Relaxed structures from a DFT study of an O vacancy near the interface of HfSiO4 on Si(001)

They can include metastable forms and reference structures, such as a clean host or a free molecule. Learned potentials proposed many of the starting structures, and made any amorphous part.

A reaction's end (H5Hf19O87Si123, charge +1), relaxed in r2SCAN:
234
Lattice="10.8885 0 0 0 10.8885 0 -1.2979 0.0441 32.6726" pbc="T T T"
O 9.242 1.447 0.138
O 1.202 3.956 0.061
O 3.588 6.83 0.06
Si 4.821 5.789 0.44
Si 0.249 5.242 0.455
Si 5.629 10.265 0.457
Si 8.1 2.518 0.628
Si 7.433 8.669 0.626
Si 10.348 0.367 0.685
Si 2.277 2.902 0.743
Si 2.551 7.941 0.726
Si 9.322 4.203 1.727
Si 6.478 1.261 1.769
Si 6.448 6.893 1.794
Si 3.839 4.168 1.905
Si 3.84 9.549 1.855
Si 9.189 9.59 1.883
Si 1.039 1.433 2.041
Si 1.101 6.745 2.06
Si 7.886 5.51 3.089
Si 2.464 0.019 3.229
Si 5.187 2.706 3.154
Si 10.556 8.193 3.223
Si 7.854 0.047 3.281
Si 10.576 2.868 3.286
Si 5.123 8.171 3.283
Si 2.501 5.449 3.387
Si 6.559 4.109 4.499
Si 3.801 1.406 4.58
Si 9.221 1.449 4.601
Si 9.188 6.839 4.569
Si 1.077 9.549 4.568
Si 6.496 9.555 4.625
Si 1.072 4.124 4.689
Si 3.818 6.85 4.697
Si 10.61 0.057 5.917
Si 5.214 5.452 5.943
Si 5.139 0.046 5.966
Si 2.438 2.733 5.986
Si 7.873 2.793 5.955
Si 10.571 5.514 5.97
Si 2.42 8.222 5.984
Si 7.859 8.191 5.969
Si 1.066 1.38 7.341
Si 6.513 1.418 7.304
Si 3.817 4.12 7.301
Si 9.228 4.138 7.341
Si 1.053 6.869 7.325
Si 3.779 9.581 7.349
Si 9.248 9.579 7.281
Si 6.523 6.821 7.351
Si 7.88 0.042 8.641
Si 2.444 5.498 8.641
Si 2.419 0.039 8.724
Si -0.295 2.762 8.69
Si 5.166 2.775 8.671
Si 7.88 5.481 8.731
Si -0.294 8.238 8.672
Si 5.144 8.197 8.695
Si 3.816 1.426 10.029
Si 9.204 1.394 10.039
Si 1.097 4.149 10.01
Si 9.253 6.88 10.042
Si 6.537 9.57 10.025
Si 6.496 4.115 10.084
Si 3.771 6.836 10.062
Si 1.048 9.562 10.082
Si -0.338 0.042 11.413
Si 5.182 0.061 11.37
Si 7.841 2.725 11.434
Si 2.482 2.819 11.366
Si -0.257 5.519 11.368
Si 5.135 5.488 11.445
Si 2.411 8.189 11.438
Si 7.884 8.214 11.412
Si 1.09 1.453 12.633
Si 9.244 4.152 12.666
Si 3.832 9.587 12.703
Si 3.792 4.132 12.849
Si 1.052 6.832 12.834
Si 6.527 6.851 12.777
Si 9.195 9.575 12.824
Si 6.472 1.373 12.851
Si 2.442 0.102 13.955
Si -0.228 2.838 13.963
Si 7.901 5.434 14.088
Si 5.184 8.265 14.106
Si 5.122 2.743 14.247
Si 2.433 5.499 14.229
Si -0.34 8.198 14.179
Si 7.801 10.878 14.243
Si 9.336 1.457 15.27
Si 1.151 9.636 15.319
Si 3.637 1.378 15.523
Si 1.003 4.118 15.529
Si 9.145 6.827 15.533
Si 3.88 6.898 15.491
Si 6.566 4.101 15.554
Si 6.46 9.489 15.721
Si -0.111 0.215 16.6
Si 8.242 2.878 16.738
Si 5.608 5.899 16.717
Si 2.651 8.492 16.7
Si 2.005 2.472 16.899
Si -0.382 5.462 16.881
Si 7.318 7.554 16.915
Si 4.769 10.717 16.865
O 0.883 1.308 17.398
O 9.236 4.24 17.404
O 3.658 9.597 17.586
H 9.986 10.329 17.586
O 1.667 7.792 17.776
O 5.332 0.745 18.122
O 8.162 2.021 18.091
H 5.216 5.515 18.094
H 8.946 4.38 18.327
O 2.398 2.994 18.384
O 7.631 7.524 18.537
Hf 0.492 6.961 19.077
Si 4.812 1.033 19.616
O 3.189 0.682 19.654
O 4.005 7.686 19.727
O 10.013 8.443 19.736
O -0.314 0.389 19.794
Hf 8.86 1.622 19.933
O 9.751 5.764 19.936
Hf 1.557 2.089 19.984
O 1.402 9.271 20.048
O 1.881 6.135 20.121
Hf 3.335 9.487 20.076
O 5.135 2.479 20.226
O -0.102 3.219 20.164
O 4.335 5.051 20.221
O 7.509 0.328 20.286
O 8.334 3.566 20.387
Hf 8.264 7.269 20.391
Si -0.116 9.763 20.401
Si 3.446 6.378 20.532
O 5.215 10.572 20.522
Si 9.707 4.311 20.752
Si 4.26 3.641 21.007
O 2.725 3.176 21.097
O 7.641 8.971 21.306
Si 6.645 10.332 21.465
O 7.072 6.187 21.652
O 1.406 0.952 21.895
O -0.434 9.794 21.983
O 9.34 1.573 22.054
O 3.55 6.772 22.08
O 3.163 9.773 22.111
O 9.928 4.7 22.307
O 9.312 7.33 22.344
O 4.908 3.902 22.506
O 5.726 9.192 22.58
O 6.927 0.539 22.662
Si 2.67 0.33 22.762
O 3.855 1.366 22.92
Si 8.054 1.627 23.106
Si 9.669 6.017 23.237
Hf 7.349 7.957 23.211
Hf -0.163 0.297 23.28
O 7.407 3.089 23.328
Hf 6.586 4.98 23.34
Hf 4.138 8.143 23.364
O 5.705 6.903 23.871
O 2.102 7.958 24.037
O 8.254 5.91 24.071
O 1.847 10.912 24.131
Hf 4.559 2.695 24.228
O 0.061 6.15 24.181
O 8.947 0.954 24.32
O 7.832 9.13 24.642
Si 1.354 6.789 24.895
O -0.233 9.946 24.92
O 5.681 1.314 25.004
O 5.648 4.355 25.157
O 2.462 5.634 25.196
O 3.979 9.221 25.167
O 2.997 3.089 25.351
Hf 1.762 9.402 25.752
Hf 8.883 10.293 25.799
Si 2.527 4.377 26.223
O 0.976 7.643 26.214
Si 5.925 1.092 26.568
Si 4.534 9.274 26.698
O 7.458 0.661 26.891
O -1.052 1.156 26.928
O 1.065 4.291 26.936
O 5.659 8.167 27.061
O 5.062 10.738 27.076
Hf 5.72 4.418 27.242
O 1.187 10.613 27.205
O 5.649 2.488 27.296
O 3.596 4.603 27.444
O 8.99 9.136 27.389
O 3.156 9.099 27.515
O 7.634 4.723 27.738
Si 0.21 0.776 27.813
O 1.142 2.014 28.377
O 5.183 6.149 28.644
Si 5.803 7.653 28.624
Hf 8.408 1.098 28.666
Hf 0.604 4.097 28.788
O 9.574 3.203 28.874
Si 8.482 8.878 28.898
Si 8.658 4.599 28.989
O 7.388 7.67 28.996
O 3.545 0.843 29.051
O -0.912 5.608 29.063
O -0.59 0.31 29.177
O 7.845 10.261 29.435
O 5.268 3.816 29.523
Si 2.317 1.695 29.566
O 1.63 5.719 29.641
O 4.912 8.579 29.58
Hf 3.68 5.049 29.713
Hf 3.353 9.788 29.692
O 7.175 2.07 29.775
O -1.078 8.511 29.817
O 2.415 3.307 29.884
O 1.622 8.78 29.931
O 7.735 4.545 30.33
Si 6.555 3.397 30.425
Hf 0.191 7.026 30.409
O 1.582 0.67 30.596
Hf 0.191 10.109 30.744
O 3.978 5.39 31.595
O 3.853 10.276 31.573
O -0.947 6.116 31.721
H 6.556 8.314 31.927
O 6.105 3.193 31.953
O -1.049 10.812 32.037
O 0.401 8.443 32.062
H 1.684 2.244 32.323

A reaction's end (H5Hf19O87Si123, charge +1), relaxed in HSE06:
234
Lattice="10.8885 0 0 0 10.8885 0 -1.2979 0.0441 32.6726" pbc="T T T"
O 1.188 3.939 0.094
O 3.583 6.815 0.09
O 9.237 1.427 0.16
Si 0.242 5.228 0.476
Si 4.814 5.774 0.458
Si 5.623 10.252 0.489
Si 8.098 2.502 0.637
Si 10.339 0.348 0.708
Si 2.546 7.926 0.744
Si 7.419 8.656 0.656
Si 2.264 2.887 0.767
Si 9.316 4.185 1.741
Si 6.476 1.246 1.782
Si 6.44 6.873 1.813
Si 3.832 4.151 1.918
Si 3.834 9.527 1.877
Si 9.178 9.573 1.904
Si 1.03 1.413 2.061
Si 1.094 6.73 2.076
Si 7.878 5.488 3.099
Si 5.179 2.686 3.162
Si 10.545 8.173 3.236
Si 2.455 10.885 3.243
Si 7.844 0.029 3.294
Si 10.565 2.848 3.298
Si 5.114 8.147 3.296
Si 2.494 5.428 3.396
Si 6.552 4.085 4.503
Si 3.795 1.383 4.585
Si 9.213 1.426 4.609
Si 9.18 6.815 4.576
Si 1.068 9.524 4.576
Si 6.488 9.531 4.63
Si 1.067 4.101 4.692
Si 3.81 6.824 4.707
Si 10.6 0.03 5.917
Si 5.205 5.423 5.943
Si 5.13 0.019 5.966
Si 2.429 2.706 5.985
Si 7.863 2.766 5.957
Si 10.564 5.486 5.968
Si 2.409 8.195 5.987
Si 7.85 8.165 5.97
Si 1.058 1.351 7.335
Si 6.504 1.389 7.3
Si 3.81 4.09 7.297
Si 9.223 4.108 7.335
Si 1.045 6.837 7.321
Si 6.515 6.792 7.346
Si 3.77 9.553 7.344
Si 9.239 9.551 7.278
Si 7.87 0.012 8.633
Si 2.436 5.465 8.633
Si -0.304 2.729 8.68
Si 5.156 2.742 8.662
Si 7.873 5.447 8.716
Si -0.306 8.201 8.66
Si 5.134 8.167 8.684
Si 2.409 10.896 8.712
Si 3.805 1.391 10.014
Si 9.195 1.363 10.026
Si 1.089 4.111 9.996
Si 3.766 6.802 10.047
Si 9.242 6.842 10.028
Si 6.527 9.538 10.012
Si 6.494 4.079 10.063
Si 1.039 9.523 10.058
Si -0.27 5.475 11.348
Si 5.171 0.028 11.351
Si 7.83 2.692 11.421
Si 2.471 2.78 11.35
Si 5.137 5.451 11.416
Si 2.401 8.157 11.413
Si 7.871 8.174 11.391
Si -0.35 10.883 11.382
Si 1.078 1.395 12.598
Si 9.234 4.114 12.655
Si 3.821 9.55 12.678
Si 6.46 1.335 12.83
Si 3.805 4.091 12.81
Si 1.045 6.79 12.796
Si 6.517 6.813 12.758
Si 9.18 9.535 12.793
Si 2.434 0.061 13.931
Si -0.264 2.746 13.923
Si 7.877 5.395 14.076
Si -0.341 8.163 14.132
Si 5.165 8.226 14.081
Si 5.126 2.716 14.228
Si 2.454 5.468 14.165
Si 7.784 10.83 14.209
Si 9.272 1.41 15.263
Si 1.135 9.591 15.283
Si 1.06 4.027 15.398
Si 3.639 1.341 15.491
Si 9.109 6.847 15.494
Si 3.867 6.862 15.469
Si 6.574 4.051 15.554
Si 6.434 9.453 15.686
Si -0.139 0.171 16.542
Si -0.553 5.199 16.575
Si 5.601 5.86 16.682
Si 2.625 8.453 16.678
Si 8.287 2.893 16.767
Si 4.744 10.675 16.843
Si 1.993 2.415 16.851
Si 7.284 7.537 16.893
O 9.297 4.127 17.22
O 0.872 1.26 17.298
O 3.626 9.563 17.552
H 10.009 10.292 17.575
H 0.225 5.719 17.798
O 1.636 7.743 17.754
O 5.294 0.703 18.107
O 8.155 1.999 18.096
H 5.194 5.498 18.06
O 2.347 2.953 18.339
O 7.603 7.559 18.508
Hf 0.557 7.15 19.241
Si 4.803 1.042 19.596
O 3.176 0.684 19.659
O 9.953 8.55 19.745
O -0.27 0.452 19.801
O 4.027 7.741 19.784
Hf 8.854 1.71 19.928
O 9.804 5.875 19.9
Hf 1.544 2.13 19.989
O -0.106 3.271 20.111
O 1.356 9.185 20.051
Hf 3.33 9.524 20.122
O 5.113 2.5 20.181
O 4.335 5.087 20.224
O 1.909 6.256 20.249
O 7.512 0.398 20.312
O 8.34 3.621 20.426
Hf 8.242 7.307 20.356
Si -0.135 9.833 20.416
O 5.215 10.604 20.53
Si 3.5 6.426 20.597
Si 9.718 4.392 20.669
Si 4.272 3.664 20.994
O 2.734 3.214 21.077
O 7.623 9.005 21.287
Si 6.659 10.383 21.467
O 7.076 6.24 21.647
O 1.417 0.993 21.905
O -0.415 9.85 21.995
O 9.36 1.607 22.077
O 3.645 6.791 22.14
O 3.153 9.811 22.124
O 9.979 4.772 22.228
O 9.322 7.377 22.307
O 4.939 3.914 22.484
O 5.74 9.235 22.598
O 6.949 0.564 22.684
Si 2.674 0.377 22.777
O 3.861 1.402 22.926
Si 8.072 1.659 23.119
Si 9.701 6.059 23.18
Hf 7.383 7.993 23.195
Hf -0.157 0.352 23.299
O 7.412 3.112 23.347
Hf 6.612 5.013 23.332
Hf 4.192 8.183 23.414
O 5.759 6.944 23.897
O 8.295 5.93 24.024
O 1.852 0.069 24.142
O 0.091 6.199 24.126
O 2.144 7.987 24.053
Hf 4.584 2.728 24.23
O 8.96 0.99 24.34
O 7.877 9.146 24.637
Si 1.364 6.82 24.885
O -0.222 9.995 24.928
O 5.666 1.329 25.022
O 5.665 4.388 25.148
O 2.452 5.66 25.213
O 3.986 9.265 25.199
O 3.019 3.13 25.342
Hf 1.76 9.433 25.758
Hf 8.889 10.316 25.81
Si 2.533 4.398 26.228
O 0.96 7.676 26.191
Si 5.924 1.115 26.581
Si 4.526 9.312 26.734
O 7.455 0.675 26.9
O 1.081 4.285 26.948
O -1.058 1.166 26.959
O 5.642 8.196 27.085
O 5.062 10.771 27.11
Hf 5.727 4.446 27.245
O 1.176 10.632 27.213
O 5.662 2.52 27.293
O 3.605 4.624 27.446
O 8.986 9.162 27.406
O 3.145 9.132 27.533
O 7.638 4.741 27.75
Si 0.204 0.782 27.839
O 1.133 2.018 28.405
Si 5.792 7.671 28.64
Hf 8.405 1.103 28.68
O 5.18 6.165 28.652
Hf 0.601 4.102 28.794
O 9.571 3.212 28.881
Si 8.478 8.892 28.91
Si 8.656 4.602 29
O 7.376 7.694 29.004
O 3.536 0.852 29.089
O -0.914 5.606 29.078
O -0.594 0.314 29.198
O 5.272 3.836 29.536
O 7.846 10.271 29.454
Si 2.305 1.699 29.593
O 4.895 8.585 29.598
Hf 3.678 5.052 29.728
O 1.621 5.719 29.654
Hf 3.344 9.799 29.729
O 7.171 2.082 29.775
O -1.085 8.51 29.83
O 2.408 3.313 29.894
O 1.612 8.791 29.952
O 7.734 4.547 30.338
Si 6.556 3.403 30.434
Hf 0.178 7.02 30.429
O 1.573 0.669 30.615
Hf 0.18 10.104 30.764
O 3.965 5.385 31.61
O 3.846 10.272 31.608
O -0.944 6.099 31.743
O 6.115 3.185 31.961
H 6.54 8.304 31.957
O 0.402 8.429 32.076
O -1.053 10.79 32.068
H 1.663 2.233 32.34

A reaction's end (H5Hf19O87Si123, charge +1), relaxed in HSE06:
234
Lattice="10.8885 0 0 0 10.8885 0 -1.2979 0.0441 32.6726" pbc="T T T"
O 1.211 3.971 0.102
O 3.606 6.844 0.09
O 9.26 1.461 0.164
Si 0.253 5.25 0.489
Si 4.831 5.796 0.458
Si 5.634 10.275 0.478
Si 8.112 2.526 0.642
Si 10.358 0.378 0.715
Si 2.56 7.948 0.742
Si 7.44 8.692 0.658
Si 2.289 2.919 0.774
Si 9.329 4.213 1.747
Si 6.491 1.273 1.786
Si 6.461 6.906 1.81
Si 3.852 4.184 1.93
Si 3.849 9.559 1.873
Si 9.196 9.61 1.915
Si 1.052 1.447 2.065
Si 1.111 6.76 2.082
Si 7.902 5.531 3.105
Si 2.483 0.037 3.248
Si 5.208 2.725 3.171
Si 10.573 8.215 3.244
Si 7.866 0.07 3.305
Si 10.59 2.886 3.304
Si 5.138 8.187 3.296
Si 2.518 5.47 3.407
Si 6.579 4.131 4.513
Si 3.821 1.427 4.595
Si 9.238 1.472 4.62
Si 9.206 6.86 4.585
Si 1.097 9.57 4.585
Si 6.51 9.574 4.638
Si 1.09 4.144 4.703
Si 3.837 6.871 4.714
Si 10.633 0.083 5.929
Si 5.161 0.07 5.978
Si 2.46 2.757 5.997
Si 7.897 2.822 5.97
Si 5.237 5.477 5.954
Si 10.593 5.538 5.981
Si 2.444 8.248 5.998
Si 7.88 8.216 5.981
Si 6.537 1.445 7.311
Si 3.842 4.146 7.308
Si 1.077 6.894 7.332
Si 9.271 9.606 7.288
Si 1.091 1.406 7.352
Si 9.254 4.167 7.354
Si 6.547 6.848 7.361
Si 3.803 9.608 7.361
Si 7.909 0.074 8.645
Si 2.472 5.528 8.644
Si 2.449 0.07 8.732
Si -0.266 2.794 8.698
Si 5.196 2.805 8.675
Si 7.908 5.514 8.739
Si 5.173 8.228 8.702
Si -0.266 8.268 8.675
Si 9.233 1.428 10.042
Si 3.848 1.459 10.032
Si 1.129 4.181 10.015
Si 9.282 6.917 10.046
Si 6.568 9.605 10.028
Si 6.528 4.144 10.085
Si 3.8 6.866 10.062
Si 1.077 9.591 10.082
Si -0.304 0.077 11.408
Si 5.222 0.103 11.371
Si 7.874 2.761 11.439
Si 2.521 2.854 11.368
Si 5.169 5.52 11.439
Si -0.228 5.552 11.365
Si 2.442 8.222 11.435
Si 7.922 8.26 11.415
Si 1.123 1.489 12.624
Si 9.278 4.188 12.668
Si 3.868 9.626 12.688
Si 3.841 4.16 12.849
Si 1.083 6.864 12.825
Si 6.566 6.885 12.76
Si 9.228 9.63 12.829
Si 6.509 1.412 12.861
Si 2.484 0.145 13.94
Si -0.195 2.865 13.956
Si 7.926 5.473 14.078
Si 5.23 8.308 14.076
Si 2.469 5.523 14.207
Si -0.306 8.239 14.161
Si 7.856 0.058 14.263
Si 5.176 2.788 14.266
Si 9.355 1.559 15.32
Si 1.181 9.685 15.292
Si 3.924 6.932 15.438
Si 3.674 1.413 15.522
Si 1.045 4.146 15.508
Si 9.185 6.865 15.505
Si 6.639 4.138 15.576
Si 6.501 9.527 15.695
Si -0.082 0.261 16.579
Si 2.705 8.529 16.634
Si 5.637 5.941 16.676
Si 8.378 3.063 16.84
Si -0.4 5.436 16.837
Si 4.803 10.733 16.848
Si 2.026 2.496 16.894
Si 7.346 7.584 16.87
O 0.922 1.319 17.422
O 9.303 4.343 17.438
H 10.024 10.338 17.541
O 3.699 9.601 17.56
O 1.746 7.81 17.732
O 5.344 0.732 18.132
O 8.211 2.078 18.107
H 5.228 5.592 18.058
O 2.397 3.016 18.387
O 7.634 7.538 18.505
H 9.303 5.114 18.871
Hf 0.563 6.989 18.967
O 3.172 0.663 19.625
Si 4.798 1.011 19.611
O -0.392 0.273 19.774
O 9.576 5.531 19.759
O 3.987 7.662 19.764
O 10.016 8.322 19.75
Hf 8.813 1.534 19.911
Hf 1.555 2.058 19.942
O 1.377 9.218 20.009
Hf 3.312 9.465 20.043
O 1.854 6.117 20.088
O 5.102 2.453 20.229
O -0.174 3.099 20.159
O 4.301 5.024 20.232
O 7.437 0.273 20.27
Hf 8.185 7.274 20.368
Si -0.14 9.679 20.399
Si 3.412 6.348 20.544
O 5.162 10.548 20.532
O 8.244 3.406 20.562
Si 9.63 4.132 20.787
Si 4.228 3.609 21.006
O 2.694 3.142 21.086
O 7.588 8.939 21.289
Si 6.592 10.306 21.468
O 7.039 6.166 21.633
O 1.377 0.901 21.863
O -0.432 9.71 21.98
O 9.331 1.483 22.064
O 3.496 6.727 22.094
O 3.134 9.736 22.087
O 9.974 4.723 22.232
O 9.282 7.283 22.271
O 4.887 3.856 22.504
O 5.701 9.164 22.582
Si 2.634 0.29 22.739
O 6.903 0.509 22.656
O 3.807 1.332 22.927
Si 8.042 1.582 23.106
Si 9.657 6.005 23.192
Hf 7.315 7.916 23.199
Hf -0.192 0.235 23.263
O 7.415 3.05 23.343
Hf 6.565 4.926 23.333
Hf 4.101 8.111 23.358
O 5.682 6.866 23.848
O 8.247 5.872 24.019
O 2.082 7.93 24.042
O 0.036 6.146 24.144
O 1.812 10.866 24.105
Hf 4.514 2.661 24.231
O 8.923 0.902 24.322
O 7.845 9.064 24.63
Si 1.322 6.764 24.889
O -0.258 9.915 24.924
O 5.643 1.293 25.008
O 5.63 4.32 25.142
O 2.417 5.604 25.194
O 3.953 9.18 25.168
O 2.966 3.072 25.359
Hf 1.73 9.377 25.752
Hf 8.857 10.252 25.801
Si 2.501 4.359 26.23
O 0.938 7.617 26.201
Si 5.899 1.065 26.567
Si 4.495 9.252 26.703
O 7.427 0.62 26.89
O 9.801 1.126 26.941
O 1.051 4.27 26.953
O 5.619 8.149 27.071
O 5.026 10.718 27.068
Hf 5.7 4.393 27.247
O 1.159 10.614 27.182
O 5.642 2.465 27.291
O 3.584 4.591 27.437
O 8.966 9.114 27.405
O 3.117 9.088 27.51
O 7.614 4.71 27.736
Si 0.183 0.757 27.817
O 1.109 1.994 28.39
O 5.158 6.13 28.649
Si 5.771 7.636 28.631
Hf 8.384 1.074 28.665
Hf 0.58 4.081 28.799
O 9.552 3.19 28.866
Si 8.459 8.861 28.912
Si 8.638 4.581 28.985
O 7.354 7.665 29.002
O 3.511 0.825 29.063
O -0.931 5.585 29.075
O -0.611 0.289 29.181
O 7.829 10.245 29.445
O 5.255 3.804 29.529
Si 2.286 1.677 29.575
O 4.875 8.557 29.582
Hf 3.662 5.029 29.733
O 1.607 5.698 29.659
Hf 3.335 9.781 29.724
O 7.161 2.06 29.771
O -1.104 8.492 29.835
O 2.392 3.289 29.881
O 1.599 8.783 29.942
O 7.719 4.531 30.323
Si 6.546 3.383 30.428
Hf 0.17 7.012 30.428
O 1.558 0.66 30.61
Hf 0.165 10.098 30.761
O 3.961 5.383 31.608
O 3.853 10.275 31.594
O -0.952 6.11 31.747
O 6.116 3.185 31.96
H 6.571 8.344 31.96
O 0.406 8.431 32.071
O -1.048 10.803 32.071
H 1.687 2.268 32.343
